Relaxed structures: Au3In with Pb on 3 of 6 In sites

The cell and atoms relaxed within their starting symmetry. The learned potential PET-MAD chose the sites of any additives.

The crystal (Au18In3Pb3), relaxed in r2SCAN:
24
Lattice="7.1924 -0.2073 0.2766 3.0807 7.1163 0.0603 0.9198 1.4199 9.2973" pbc="T T T"
Au 4.803 4.332 0.264
Au 2.441 2.922 0.693
In 6.732 2.563 1.446
Au 4.412 0.601 1.884
Pb 9.771 5.677 2.04
Au 1.632 0.814 2.291
Au 6.16 5.304 2.572
Au 4.247 3.183 2.993
Au 8.445 3.425 3.544
Au 6.455 1.299 4.005
Au 4.225 6.232 4.499
In 3.263 1.009 4.675
Au 8.47 5.92 4.809
In 6.09 3.956 5.118
Au 3.049 3.9 5.487
Au 8.099 1.982 6.245
Au 5.322 1.117 6.587
Au 6.646 6.026 6.914
Pb 3.53 6.448 7.362
Au 4.956 3.739 7.664
Au 8.565 4.269 8.072
Pb 2.857 1.775 8.447
Au 6.907 2.062 8.846
Au 8.269 6.951 9.311
